Relaxed point defects in W2TeI2 (Cmcm)

Each is one defect in a periodic cell, named by the atoms that it adds and removes. Nearby atoms may have rearranged, and its site needn't be the most stable one. Unless it was free, the lattice is the bulk crystal's, which may come from another functional.

One interstitial W atom (I24Te12W25, charge -1, atomic moments summing to 0.8 μB), relaxed in r2SCAN+rVV10:
61
Lattice="9.262 -3.6174 0 0 0 13.4424 -9.262 -10.8522 0" pbc="T T T"
I -6.381 -9.055 0.575
W 0.012 -12.764 0.653
W -0.027 -5.586 0.699
I -2.826 -12.692 0.814
I 2.858 -5.498 0.757
I -2.893 -5.419 0.771
W 1.342 -0.544 1.039
W 7.982 -4.174 1.084
W -1.398 -7.787 1.201
W 1.289 -7.819 1.209
Te 0.069 -2.986 1.585
Te -0.09 -10.102 1.734
Te 0.691 -12.909 3.319
I 3.182 -8.603 3.347
I -3.304 -8.534 3.347
Te -0.043 -6.538 3.354
I 6.299 -4.9 3.359
I 3.083 -1.351 3.373
W -0.006 -0.946 3.383
Te -0.099 -10.14 4.979
Te 0.043 -3.019 5.159
W -1.401 -7.813 5.503
W 1.287 -7.848 5.494
W 7.959 -4.232 5.669
W 1.337 -0.609 5.705
I -2.844 -12.743 5.913
I 2.856 -5.527 5.946
I -2.899 -5.448 5.935
W 0 -12.843 6.035
W -0.034 -5.621 6.017
I -6.401 -9.114 6.114
W -0.066 -8.969 7.445
I -2.903 -9.072 7.531
I 2.785 -9.101 7.531
W -0.02 -1.732 7.604
I 6.348 -5.431 7.695
I 2.844 -1.826 7.778
W -1.401 -6.717 7.967
W 1.304 -6.744 7.964
W -1.397 -13.896 8.058
W -7.965 -10.28 8.106
Te -0.064 -11.565 8.49
Te -0.026 -4.422 8.504
I -3.298 -13.053 10.089
I -6.048 -9.39 10.069
Te -0.057 -7.982 10.074
I 3.193 -5.991 10.075
I -3.293 -5.94 10.075
Te -0.093 -0.715 10.09
Te -0.066 -11.545 11.631
Te -0.022 -4.386 11.66
W -1.389 -13.872 12.112
W -7.958 -10.251 12.055
W -1.388 -6.693 12.185
W 1.302 -6.719 12.187
I 2.859 -1.777 12.429
I 6.363 -5.402 12.523
I 2.784 -9.079 12.618
I -2.894 -9.05 12.615
W -0.007 -1.695 12.594
W -0.062 -8.95 12.7

One interstitial W atom (I24Te12W25, charge -3, atomic moments summing to 0.9 μB), loosely relaxed in r2SCAN+rVV10:
61
Lattice="9.262 -3.6174 0 0 0 13.4424 -9.262 -10.8522 0" pbc="T T T"
I -3.596 -4.709 0.214
I 2.979 -5.723 0.643
W 0.072 -5.655 0.771
W 0.035 -12.856 0.909
I -6.419 -8.897 0.934
I -2.775 -13.013 1.183
W 1.312 -7.955 1.152
W -1.327 -7.722 1.305
W -7.706 -11.378 1.355
W 8.123 -4.423 1.555
Te -0.158 -10.195 1.732
Te 0.372 -3.07 1.886
I 3.218 -8.689 3.348
I -3.297 -8.314 3.374
Te 0.12 -6.554 3.391
Te 0.214 -13.766 3.515
I -5.829 -12.085 3.548
I 6.178 -5.233 3.535
Te -0.021 -10.159 4.924
Te 0.176 -2.891 5.09
W 1.352 -7.862 5.476
W -1.332 -7.792 5.456
W 8.037 -4.207 5.538
I -2.756 -12.714 5.749
W -7.81 -11.389 5.659
I -2.796 -5.38 5.875
W 0.033 -5.573 5.998
I 2.891 -5.519 5.957
W 0.082 -12.761 6.079
I -6.355 -9.013 6.086
I -2.859 -9.089 7.444
W -0.024 -8.993 7.421
I 2.819 -9.126 7.518
I 6.456 -5.392 7.582
W 0.034 -1.682 7.568
I 2.828 -1.801 7.732
W 1.286 -6.789 7.939
W -1.385 -6.717 7.924
W -1.329 -13.856 7.955
W -7.915 -10.262 8.095
Te -0.013 -4.41 8.488
Te 0.008 -11.555 8.591
I -3.401 -12.689 9.49
I -3.309 -5.899 9.93
Te -0.241 -8.025 10.032
I 3.062 -6.133 10.021
I -6.074 -9.355 10.176
Te -0.052 -0.685 10.18
I 5.687 -4.705 11.714
Te -0.02 -4.317 11.731
Te -0.399 -11.763 11.862
W 1.184 -6.809 12.143
W -7.872 -10.226 12.332
I 2.478 -9.291 12.407
W -1.493 -6.532 12.566
W 8.002 -3.499 12.583
W -0.26 -8.975 12.693
I 3.245 -1.556 12.731
I -3.066 -8.894 12.83
W 0.421 -1.8 12.857
W -1.952 -2.471 13.303

One interstitial W atom (I24Te12W25, charge -5, atomic moments summing to 0.8 μB), loosely relaxed in r2SCAN+rVV10:
61
Lattice="9.262 -3.6174 0 0 0 13.4424 -9.262 -10.8522 0" pbc="T T T"
W -1.751 -2.82 0.131
I -3.692 -4.867 0.277
I 2.971 -5.715 0.582
W 0.01 -5.529 0.699
W 0.015 -12.878 0.951
I -6.438 -8.824 0.975
W 1.264 -7.909 1.114
W -1.363 -7.645 1.242
I -2.807 -13.124 1.257
W -7.629 -11.343 1.457
W 8.194 -4.494 1.628
Te -0.225 -10.157 1.675
Te 0.596 -3.053 1.97
I 3.182 -8.645 3.333
I -3.32 -8.277 3.342
Te 0.087 -6.506 3.341
Te 0.199 -13.719 3.533
I -5.764 -11.984 3.604
I 6.19 -5.312 3.574
Te -0.057 -10.132 4.882
Te 0.204 -2.862 5.092
W -1.348 -7.764 5.418
W 1.316 -7.836 5.445
W 8.04 -4.193 5.517
W -7.796 -11.337 5.64
I -2.783 -12.711 5.739
I -2.809 -5.34 5.835
I 2.884 -5.508 5.934
I -6.365 -8.932 6.044
W 0.018 -5.546 5.963
W 0.058 -12.721 6.067
I -2.891 -9.067 7.412
W -0.053 -8.975 7.388
I 2.789 -9.102 7.507
W 0.064 -1.64 7.547
I 6.48 -5.415 7.571
I 2.872 -1.732 7.706
W -1.312 -13.876 7.946
W 1.26 -6.766 7.913
W -1.406 -6.693 7.885
W -7.939 -10.222 8.062
Te -0.026 -4.388 8.449
Te -0.044 -11.528 8.598
I -3.42 -12.92 9.591
I -3.336 -5.858 9.882
Te -0.272 -7.997 9.994
I 3.034 -6.058 9.993
I -6.095 -9.328 10.184
Te -0.002 -0.686 10.166
Te -0.027 -4.258 11.661
I 5.914 -5.174 11.772
Te -0.461 -11.831 11.899
W 1.135 -6.76 12.11
W -7.864 -10.244 12.404
I 2.411 -9.259 12.356
W -1.544 -6.489 12.525
W -0.309 -8.943 12.65
W 8.094 -3.697 12.675
I -3.114 -8.875 12.789
I 3.326 -1.5 12.788
W 0.515 -1.831 12.947

One interstitial Te atom (I24Te13W24, charge +2), loosely relaxed in r2SCAN+rVV10:
61
Lattice="9.262 -3.6174 0 0 0 13.4424 -9.262 -10.8522 0" pbc="T T T"
W 0.187 -12.69 0.781
I -6.246 -9.051 0.769
W 0.072 -5.488 0.829
I -2.757 -5.374 0.941
I 2.911 -5.34 0.883
I -2.651 -12.58 1.019
W -7.781 -11.374 1.192
W 8.057 -4.112 1.267
W -1.248 -7.744 1.369
W 1.45 -7.71 1.352
Te 0.128 -2.82 1.717
Te 0.158 -10.059 1.896
I 6.124 -5.021 3.223
Te 0.185 -13.736 3.333
I -3.155 -8.561 3.435
I 3.315 -1.298 3.353
I 3.322 -8.474 3.5
Te 0.087 -6.483 3.465
Te 0.082 -2.95 4.871
Te 0.048 -10.116 5.058
W 7.963 -4.262 5.304
W 1.357 -0.583 5.461
I -2.826 -12.738 5.606
W -1.295 -7.801 5.571
W 1.387 -7.798 5.607
W -0.038 -12.822 5.922
I -2.807 -5.485 5.948
I -6.443 -9.073 5.99
I 2.865 -5.426 6.042
W 0.032 -5.541 6.08
I 6.462 -5.664 7.2
W -0.024 -1.758 7.345
I 2.766 -1.772 7.493
I -2.842 -9.02 7.582
W -0.001 -8.914 7.562
I 2.822 -9.059 7.679
W 7.804 -3.209 7.712
W -8.026 -10.325 7.969
W -1.33 -6.657 8.032
W 1.35 -6.665 8.064
Te -0.122 -11.657 8.426
Te 0.025 -4.326 8.571
I 5.421 -3.004 9.273
I -6.059 -9.56 10.007
Te -0.161 -0.675 10.053
Te 0.016 -7.916 10.185
I 3.234 -5.967 10.168
I -3.207 -5.928 10.181
Te -2.392 -11.861 10.74
Te 0.347 -11.394 11.767
Te 0.002 -4.301 11.757
W -7.83 -10.261 12.188
W -1.187 -13.735 12.314
W -1.29 -6.629 12.327
W 1.4 -6.604 12.316
I 6.476 -5.209 12.644
I 2.918 -1.777 12.556
W 0.061 -1.623 12.691
I -2.749 -8.974 12.814
I 2.962 -8.917 12.765
W 0.103 -8.833 12.85

One interstitial Te atom (I24Te13W24, charge -2), relaxed in r2SCAN+rVV10:
61
Lattice="9.262 -3.6174 0 0 0 13.4424 -9.262 -10.8522 0" pbc="T T T"
I -2.836 -12.649 0.489
W -0.034 -12.695 0.7
W 0.057 -5.431 0.71
I -2.791 -5.23 0.671
I 2.899 -5.367 0.806
I -6.452 -9.002 0.929
W 7.863 -4.086 1.149
W 1.355 -7.715 1.239
W -1.328 -7.604 1.262
W 1.254 -0.498 1.278
Te -0.077 -10.004 1.765
Te -0.126 -2.81 1.752
Te -0.167 -13.649 3.356
I -3.108 -11.149 3.352
I 3.231 -8.505 3.37
Te -3.191 -7.827 3.36
Te 0.093 -6.367 3.365
I 5.938 -4.758 3.354
I 2.947 -1.439 3.361
Te -0.082 -10 4.96
Te -0.136 -2.816 4.958
W 1.247 -0.501 5.435
W 1.351 -7.71 5.486
W -1.335 -7.602 5.461
W 7.858 -4.09 5.559
I -6.455 -9.006 5.781
I 2.89 -5.36 5.921
W -0.042 -12.698 6.011
W 0.044 -5.426 6.02
I -2.805 -5.228 6.059
I -2.846 -12.65 6.221
W 0 -8.844 7.437
I 2.862 -1.743 7.418
W 0.023 -1.648 7.448
I 2.85 -9.008 7.499
I -2.844 -8.899 7.486
I 6.451 -5.373 7.644
W -7.877 -10.241 7.9
W -1.291 -6.576 7.98
W 1.377 -6.626 7.951
W -1.283 -13.879 8.053
Te 0.064 -11.517 8.483
Te 0.09 -4.27 8.509
I -3.195 -13.095 10.077
I -5.951 -9.511 10.072
Te 0.039 -7.917 10.083
I 3.309 -5.923 10.083
I -3.194 -5.817 10.087
Te 0.178 -0.702 10.076
Te 0.069 -11.515 11.671
Te 0.101 -4.275 11.664
W -1.275 -13.879 12.098
W -1.283 -6.58 12.187
W 1.384 -6.632 12.22
W -7.871 -10.24 12.253
I 6.46 -5.376 12.509
I 2.852 -9.013 12.675
I -2.84 -8.9 12.683
W 0.001 -8.85 12.73
I 2.867 -1.743 12.742
W 0.028 -1.645 12.707

One interstitial Te atom (I24Te13W24, charge -4, atomic moments summing to 1.5 μB), loosely relaxed in r2SCAN+rVV10:
61
Lattice="9.262 -3.6174 0 0 0 13.4424 -9.262 -10.8522 0" pbc="T T T"
W 0.061 -5.77 0.616
W 0.019 -13.164 0.706
I -2.83 -13.118 0.708
I 2.934 -5.72 0.666
I -2.792 -5.578 0.666
I -6.401 -9.213 0.775
W 8.076 -4.587 0.923
W 1.379 -0.777 1.01
W -1.295 -7.953 1.132
W 1.305 -7.999 1.131
Te 0.28 -3.168 1.586
Te -0.052 -10.34 1.68
Te 6.151 -6.144 2.203
I -3.298 -8.518 3.312
I -6.26 -11.997 3.36
I 3.127 -8.565 3.394
Te -0.091 -6.425 3.371
Te -0.33 -13.49 3.586
I 5.349 -3.974 4.234
Te -0.119 -10.01 4.879
Te -0.374 -2.656 4.863
W -8.125 -11.236 5.427
W 1.203 -7.676 5.445
W -1.442 -7.677 5.47
W 7.739 -3.87 5.705
I -6.484 -8.936 5.81
I -2.982 -5.345 5.943
I 2.654 -5.328 5.92
W -0.151 -5.402 5.983
W -0.055 -12.563 6.113
I -2.821 -12.278 6.358
I 2.776 -1.762 7.31
W -0.09 -8.877 7.385
I 2.761 -8.947 7.428
W -0.067 -1.591 7.405
I -2.928 -8.917 7.526
I 6.377 -5.263 7.768
W -7.877 -10.222 7.916
W 1.214 -6.613 7.922
W -1.414 -6.612 7.952
W -1.267 -13.772 8.157
Te -0.086 -4.259 8.459
Te 0.152 -11.468 8.597
I -5.899 -9.552 9.993
Te -0.039 -8.054 10.017
I 3.217 -6.025 9.99
Te 0.233 -0.777 9.985
I -3.284 -5.958 10.094
I -3.164 -13.043 10.158
Te 0.099 -4.591 11.582
Te 0.063 -11.754 11.712
I 6.599 -5.691 11.905
W 8.036 -3.271 12.03
W -7.795 -10.436 12.095
W -1.332 -6.869 12.116
W 1.368 -6.913 12.108
I 3.046 -1.961 12.393
I 2.868 -9.269 12.522
I -2.857 -9.237 12.542
W 0.181 -1.933 12.467
W -0.007 -9.152 12.644

One interstitial Te atom (I24Te13W24, charge -1, atomic moments summing to 0.6 μB), relaxed in r2SCAN+rVV10:
61
Lattice="9.262 -3.6174 0 0 0 13.4424 -9.262 -10.8522 0" pbc="T T T"
I -2.84 -12.623 0.58
W -0.02 -12.706 0.715
W 0.066 -5.431 0.699
I -2.786 -5.267 0.677
I 2.898 -5.349 0.793
I -6.441 -9.046 0.923
W 1.383 -7.706 1.23
W -1.288 -7.618 1.235
W 7.858 -4.09 1.167
W 1.255 -0.533 1.275
Te -0.028 -10.011 1.761
Te -0.154 -2.827 1.751
Te -0.132 -13.669 3.359
I -3.397 -10.747 3.351
I 3.268 -8.473 3.363
Te -3.163 -7.805 3.357
Te 0.12 -6.363 3.361
I 5.937 -4.755 3.359
I 2.923 -1.6 3.365
Te -0.03 -10.011 4.957
Te -0.16 -2.829 4.969
W 1.252 -0.534 5.446
W 1.383 -7.706 5.49
W -1.291 -7.619 5.481
W 7.854 -4.091 5.55
I -6.44 -9.051 5.794
I 2.895 -5.348 5.929
W -0.025 -12.708 6.004
W 0.059 -5.431 6.023
I -2.793 -5.268 6.043
I -2.847 -12.625 6.136
W 0.032 -8.853 7.439
I 2.839 -1.761 7.449
I 2.878 -8.998 7.504
I -2.815 -8.921 7.484
W -0.006 -1.647 7.456
I 6.425 -5.357 7.628
W -7.89 -10.252 7.909
W -1.303 -13.859 8.023
W -1.279 -6.593 7.984
W 1.395 -6.621 7.957
Te 0.068 -11.519 8.479
Te 0.082 -4.275 8.508
I -3.202 -13.073 10.08
I -5.972 -9.53 10.078
Te 0.06 -7.918 10.08
I 3.307 -5.897 10.08
I -3.188 -5.847 10.08
Te 0.117 -0.68 10.08
Te 0.068 -11.52 11.682
Te 0.086 -4.276 11.655
W -1.298 -13.863 12.137
W -1.273 -6.593 12.176
W 1.398 -6.622 12.207
W -7.888 -10.253 12.253
I 6.428 -5.358 12.533
I 2.878 -9 12.66
I -2.812 -8.92 12.677
W 0.032 -8.855 12.721
I 2.839 -1.762 12.718
W -0.005 -1.648 12.708

One interstitial Te atom (I24Te13W24, charge -3, atomic moments summing to 0.7 μB), loosely relaxed in r2SCAN+rVV10:
61
Lattice="9.262 -3.6174 0 0 0 13.4424 -9.262 -10.8522 0" pbc="T T T"
W 0.04 -5.705 0.595
I -2.811 -5.53 0.647
I -2.832 -13.076 0.708
W 0.007 -13.136 0.722
I 2.92 -5.661 0.679
I -6.417 -9.189 0.796
W 8.049 -4.556 0.918
W 1.362 -0.754 1.025
W -1.347 -7.902 1.155
W 1.318 -7.937 1.183
Te 0.241 -3.135 1.596
Te -0.061 -10.277 1.696
Te 6.117 -6.113 2.196
I -3.299 -8.536 3.297
Te -0.075 -6.525 3.288
I 3.155 -8.603 3.375
I 3.002 -1.171 3.359
Te -0.33 -13.519 3.584
I 5.352 -3.972 4.249
Te -0.099 -10.063 4.878
Te -0.366 -2.68 4.88
W -8.115 -11.257 5.429
W -1.43 -7.742 5.445
W 1.226 -7.741 5.427
W 7.741 -3.887 5.713
I -6.474 -8.957 5.814
W -0.129 -5.467 5.924
I -2.961 -5.384 5.895
I 2.668 -5.368 5.881
W -0.048 -12.588 6.118
I -2.812 -12.295 6.359
I 2.784 -1.782 7.311
I 2.77 -8.981 7.43
W -0.079 -8.916 7.375
W -0.059 -1.596 7.42
I -2.912 -8.947 7.517
I 6.381 -5.271 7.785
W -7.865 -10.238 7.918
W -1.404 -6.64 7.906
W 1.224 -6.646 7.882
W -1.265 -13.78 8.164
Te -0.075 -4.291 8.394
Te 0.164 -11.485 8.606
I -5.893 -9.545 10.002
Te -0.033 -8.046 10.015
I 3.205 -6.041 9.991
Te 0.237 -0.768 9.994
I -3.275 -5.969 10.069
I -3.166 -13.027 10.16
Te 0.091 -4.567 11.548
Te 0.072 -11.715 11.728
I 6.591 -5.653 11.932
W 8.034 -3.237 12.031
W -7.799 -10.414 12.109
W 1.355 -6.884 12.134
W -1.339 -6.845 12.118
I 3.034 -1.937 12.415
W 0.171 -1.908 12.472
I -2.85 -9.208 12.593
I 2.84 -9.234 12.621
W -0.012 -9.116 12.679

One interstitial Te atom (I24Te13W24, charge -5, atomic moments summing to 0.9 μB), relaxed in r2SCAN+rVV10:
61
Lattice="9.262 -3.6174 0 0 0 13.4424 -9.262 -10.8522 0" pbc="T T T"
W 0.073 -5.793 0.623
W 0.04 -13.166 0.699
I -2.814 -13.134 0.71
I -6.371 -9.214 0.74
I 2.966 -5.749 0.676
I -2.74 -5.562 0.688
W 8.11 -4.603 0.984
W 1.411 -0.785 1.013
W -1.285 -7.979 1.119
W 1.315 -8.014 1.117
Te 0.309 -3.187 1.608
Te -0.027 -10.364 1.68
Te 6.093 -6.111 1.996
I -3.306 -8.522 3.313
I -6.254 -12.003 3.375
I 3.124 -8.551 3.403
Te -0.112 -6.404 3.391
Te -0.353 -13.494 3.589
I 5.299 -3.916 4.352
Te -0.119 -10.002 4.881
Te -0.415 -2.636 4.865
W -8.138 -11.229 5.426
W 1.19 -7.663 5.445
W -1.455 -7.671 5.471
W 7.71 -3.841 5.73
I -6.478 -8.928 5.818
I -2.998 -5.333 5.938
I 2.626 -5.314 5.918
W -0.168 -5.388 5.989
W -0.051 -12.557 6.122
I -2.8 -12.218 6.415
I 2.777 -1.771 7.287
W -0.104 -8.867 7.387
I 2.751 -8.942 7.426
W -0.074 -1.581 7.409
I -2.943 -8.898 7.532
I 6.388 -5.246 7.795
W -7.871 -10.226 7.919
W 1.197 -6.603 7.926
W -1.432 -6.605 7.955
W -1.253 -13.753 8.182
Te -0.114 -4.249 8.47
Te 0.183 -11.454 8.6
I -5.861 -9.571 9.989
Te -0.051 -8.059 10.014
I 3.213 -6.007 9.978
Te 0.246 -0.793 9.993
I -3.304 -5.969 10.102
I -3.159 -13.029 10.184
Te 0.074 -4.6 11.601
Te 0.07 -11.773 11.716
I 6.589 -5.729 11.659
W -7.785 -10.457 12.093
W -1.338 -6.891 12.125
W 1.367 -6.92 12.105
W 8.036 -3.308 12.052
I 3.077 -1.975 12.379
I -2.852 -9.271 12.534
I 2.884 -9.279 12.506
W 0.166 -1.943 12.499
W 0.003 -9.168 12.638

One interstitial I atom (I25Te12W24, charge +1), loosely relaxed in r2SCAN+rVV10:
61
Lattice="9.262 -3.6174 0 0 0 13.4424 -9.262 -10.8522 0" pbc="T T T"
I 2.731 -5.065 0.317
W -0.011 -5.466 0.581
W 0.077 -12.722 0.752
I -6.348 -9.05 0.761
I -2.794 -5.495 0.761
I -2.751 -12.562 0.882
W 1.501 -7.588 0.934
W -1.191 -7.772 1.167
W 1.375 -0.541 1.221
W 7.964 -4.112 1.263
Te 0.344 -10.001 1.71
Te -0.006 -2.868 1.773
I 3.925 -7.477 2.329
I -3.089 -8.613 3.225
Te 0.282 -6.621 3.286
Te 0.072 -13.739 3.378
I 6.093 -4.783 3.387
I 3.262 -1.29 3.369
I 3.212 -9.734 4.351
Te -0.183 -10.218 4.955
Te 0.047 -2.901 4.951
W -1.332 -7.816 5.391
W 7.933 -4.194 5.495
W 1.348 -0.582 5.525
W 1.334 -8.016 5.586
I -2.733 -5.4 5.705
I -2.876 -12.719 5.935
I 2.901 -5.655 5.891
W 0.063 -5.626 5.893
W -0.026 -12.817 6.029
I -6.463 -9.099 6.022
I -2.949 -8.993 7.389
W -0.12 -8.975 7.456
I 6.401 -5.45 7.505
W -0.022 -1.7 7.465
I 2.809 -1.831 7.588
W -1.413 -6.666 7.827
I 2.68 -9.097 7.867
W -7.964 -10.309 8.007
W 1.268 -6.698 7.951
W 7.865 -3.084 7.978
Te -0.068 -4.372 8.358
Te -0.102 -11.616 8.526
I 3.161 -5.739 9.908
Te -0.193 -7.923 9.998
I -3.31 -5.938 9.974
I -3.265 -13.154 10.122
I -6.044 -9.515 10.064
Te -0.056 -0.707 10.1
Te -0.187 -4.256 11.531
Te 0.034 -11.541 11.687
W 1.269 -6.543 11.947
W -1.389 -6.658 12.139
W -7.918 -10.257 12.201
W -1.332 -13.849 12.253
I 2.862 -8.885 12.26
I -2.78 -9.052 12.648
W 0.063 -8.854 12.592
I 2.832 -1.726 12.567
I 6.408 -5.342 12.714
W -0.014 -1.646 12.716

One interstitial I atom (I25Te12W24, charge -1), relaxed in r2SCAN+rVV10:
61
Lattice="9.262 -3.6174 0 0 0 13.4424 -9.262 -10.8522 0" pbc="T T T"
I 2.992 -5.656 0.523
W -0.018 -12.783 0.718
I -6.455 -8.848 0.693
W 0.183 -5.561 0.694
I -2.842 -12.91 0.905
I -2.66 -5.323 0.865
W -7.76 -11.284 1.197
W 1.4 -7.873 1.173
W -1.266 -7.735 1.252
W 8.115 -4.314 1.254
Te 0.439 -2.891 1.736
Te -0.048 -10.135 1.761
Te 0.085 -13.754 3.36
I -5.779 -11.419 3.37
I 3.274 -8.643 3.359
I -3.184 -8.377 3.356
Te 0.206 -6.512 3.357
I 6.522 -5.431 3.361
I 3.399 -4.016 3.355
Te -0.043 -10.137 4.95
Te 0.45 -2.889 4.988
W -7.752 -11.281 5.53
W 1.405 -7.873 5.541
W -1.264 -7.737 5.458
W 8.119 -4.311 5.464
I -2.841 -12.902 5.807
I -2.659 -5.325 5.846
W -0.016 -12.781 6.002
I -6.454 -8.843 6.036
W 0.182 -5.562 6.02
I 2.992 -5.652 6.194
I -2.89 -8.953 7.43
W -0.049 -8.971 7.444
I 6.603 -5.586 7.481
W 0.189 -1.711 7.456
I 2.797 -9.183 7.618
I 3.017 -1.639 7.583
W -1.293 -6.651 7.927
W 7.943 -3.169 7.919
W -7.913 -10.219 7.995
W 1.378 -6.801 8.04
Te -0.166 -11.603 8.486
Te 0.162 -4.379 8.492
I -6.059 -9.333 10.082
Te -0.116 -8.031 10.077
I 3.316 -6.109 10.079
I -3.162 -5.826 10.074
I 5.997 -2.558 10.078
Te 0.056 -0.743 10.081
Te -0.165 -11.605 11.676
Te 0.166 -4.378 11.665
W 1.378 -6.802 12.117
W -7.911 -10.222 12.171
W -1.29 -6.65 12.227
W 7.947 -3.173 12.239
I 2.795 -9.184 12.54
I 3.017 -1.642 12.59
I -2.89 -8.952 12.724
W -0.052 -8.97 12.711
I 6.606 -5.589 12.674
W 0.191 -1.712 12.709

One interstitial I atom (I25Te12W24, charge -3), loosely relaxed in r2SCAN+rVV10:
61
Lattice="9.262 -3.6174 0 0 0 13.4424 -9.262 -10.8522 0" pbc="T T T"
W 0.05 -5.672 0.629
W 0.138 -13.048 0.712
I -6.294 -9.15 0.746
I -2.783 -5.599 0.677
I 2.883 -5.593 0.678
I -2.726 -13.012 0.75
W 8.196 -4.441 1.039
W 1.472 -0.695 1.038
W -1.303 -7.918 1.174
W 1.356 -7.903 1.195
Te 0.032 -10.266 1.724
Te 0.324 -3.082 1.66
I 6.104 -6.048 2.059
I -3.268 -8.57 3.314
Te -0.057 -6.523 3.306
I -6.215 -11.973 3.38
I 3.204 -8.555 3.377
Te -0.36 -13.631 3.574
I 5.278 -3.855 4.464
Te -0.072 -10.084 4.909
Te -0.4 -2.691 4.934
W 1.242 -7.745 5.444
W -8.123 -11.281 5.453
W -1.412 -7.757 5.463
I -6.46 -8.98 5.825
W 7.717 -3.872 5.798
W -0.119 -5.476 5.947
I -2.957 -5.408 5.91
I 2.662 -5.381 5.895
W -0.039 -12.629 6.144
I -2.764 -12.243 6.487
I 2.797 -1.811 7.313
I 2.797 -8.978 7.441
W -0.057 -8.919 7.402
I -2.891 -8.935 7.546
W -0.05 -1.607 7.467
W -7.831 -10.261 7.938
W -1.391 -6.646 7.926
W 1.239 -6.648 7.9
I 6.408 -5.273 7.89
W -1.226 -13.775 8.233
Te -0.071 -4.301 8.424
Te 0.229 -11.483 8.608
I -5.815 -9.578 9.992
Te -0.007 -8.041 10.038
I 3.22 -6.019 10
Te 0.283 -0.785 10.035
I -3.252 -5.976 10.094
I -3.097 -12.997 10.235
Te 0.064 -4.53 11.589
Te 0.166 -11.695 11.719
I 6.641 -5.616 11.784
W -7.718 -10.403 12.103
W -1.311 -6.845 12.141
W 1.372 -6.84 12.142
W 8.107 -3.216 12.086
I 3.095 -1.933 12.427
W 0.202 -1.87 12.54
I -2.776 -9.237 12.595
I 2.901 -9.161 12.624
W 0.051 -9.101 12.693

W in place of one Te atom (I24Te11W25, charge +2), relaxed in r2SCAN+rVV10:
60
Lattice="9.262 -3.6174 0 0 0 13.4424 -9.262 -10.8522 0" pbc="T T T"
W -0.025 -12.55 0.586
I -6.449 -8.98 0.644
I -2.86 -12.59 0.668
W -0.02 -5.528 0.763
I -2.848 -5.44 0.835
I 2.801 -5.416 0.849
W -7.975 -11.289 1.126
W 7.912 -4.057 1.131
W -1.356 -7.791 1.266
W 1.331 -7.782 1.27
Te -0.031 -2.778 1.72
Te -0.007 -10.096 1.83
Te -0.029 -13.647 3.291
I -6.093 -12.017 3.282
I 6.033 -4.786 3.288
I -3.241 -8.534 3.383
I 3.222 -8.509 3.397
Te -0.017 -6.498 3.39
Te -0.028 -2.864 4.913
Te -0.012 -10.111 5.015
W 7.909 -4.128 5.45
W -1.356 -7.786 5.521
W 1.329 -7.781 5.525
W 1.298 -0.509 5.451
I -2.854 -12.631 5.907
I -6.459 -9.017 5.933
W -0.027 -12.752 6.024
W -0.023 -5.533 6.029
I -2.857 -5.436 5.958
I 2.81 -5.417 5.956
I 6.395 -5.408 7.448
W -0.032 -1.696 7.398
I -2.856 -9.049 7.537
W -0.015 -8.931 7.495
I 2.806 -1.785 7.453
I 2.823 -9.032 7.56
W -1.369 -13.905 7.935
W -7.963 -10.29 7.94
W -1.362 -6.69 7.984
W 1.318 -6.681 7.985
Te -0.03 -4.337 8.517
Te -0.03 -11.566 8.705
I -6.004 -9.564 10.015
I 5.934 -2.336 10.018
Te -0.041 -0.817 10.019
Te -0.01 -7.997 10.146
I -3.247 -5.965 10.115
I 3.208 -5.931 10.113
W -0.039 -12.055 11.617
Te -0.023 -4.359 11.713
W -7.862 -10.299 12.005
W 7.791 -3.066 12.017
W -1.354 -6.69 12.235
W 1.329 -6.679 12.237
I -2.801 -9.074 12.641
I 2.791 -9.052 12.653
I 6.381 -5.493 12.675
I 2.802 -1.88 12.665
W -0.039 -1.658 12.667
W -0.004 -8.934 12.773

W in place of one Te atom (I24Te11W25, charge -2, atomic moments summing to 1.6 μB), loosely relaxed in r2SCAN+rVV10:
60
Lattice="9.262 -3.6174 0 0 0 13.4424 -9.262 -10.8522 0" pbc="T T T"
W 0.009 -5.519 0.719
I -2.856 -12.646 0.847
W -0.003 -12.639 0.798
I -6.407 -9.013 0.825
I -2.828 -5.407 0.805
I 2.849 -5.412 0.782
W -1.328 -7.773 1.238
W 1.341 -7.774 1.234
W 7.86 -4.174 1.327
W 1.424 -0.556 1.303
Te 0.005 -10.093 1.834
Te 0.017 -2.875 1.771
W 0.024 -13.926 2.998
I -6.001 -12.118 3.372
I -3.231 -8.527 3.356
I 3.257 -8.521 3.356
Te 0.014 -6.493 3.361
I 6.02 -4.931 3.37
Te 0.005 -10.135 4.943
Te 0.022 -2.913 4.971
W -1.327 -7.79 5.477
W 1.343 -7.792 5.485
W 7.979 -4.165 5.461
W 1.313 -0.539 5.473
W 0.003 -12.85 5.879
I -2.839 -12.695 5.867
I -6.418 -9.053 5.893
I -2.843 -5.437 5.917
I 2.857 -5.441 5.945
W 0.005 -5.542 6.008
W -0.002 -8.963 7.418
I -2.845 -9.054 7.492
I 2.839 -9.054 7.524
W 0.008 -1.692 7.465
I 6.412 -5.435 7.558
I 2.866 -1.797 7.587
W -1.339 -13.918 7.937
W -7.93 -10.289 7.948
W -1.34 -6.698 7.949
W 1.33 -6.7 7.957
Te -0.015 -11.575 8.441
Te -0.001 -4.362 8.49
I -3.221 -13.149 10.091
I -6.043 -9.494 10.094
Te -0.011 -7.972 10.084
I -3.247 -5.958 10.081
I 3.227 -5.963 10.082
Te -0.01 -0.679 10.11
Te -0.014 -11.567 11.653
Te -0.002 -4.337 11.684
W -1.332 -6.683 12.214
W 1.327 -6.684 12.208
W -1.338 -13.892 12.267
W -7.935 -10.264 12.258
I 6.414 -5.437 12.536
I 2.856 -1.802 12.51
I 2.832 -9.049 12.646
I -2.84 -9.048 12.665
W -0.003 -8.95 12.753
W 0.002 -1.653 12.752
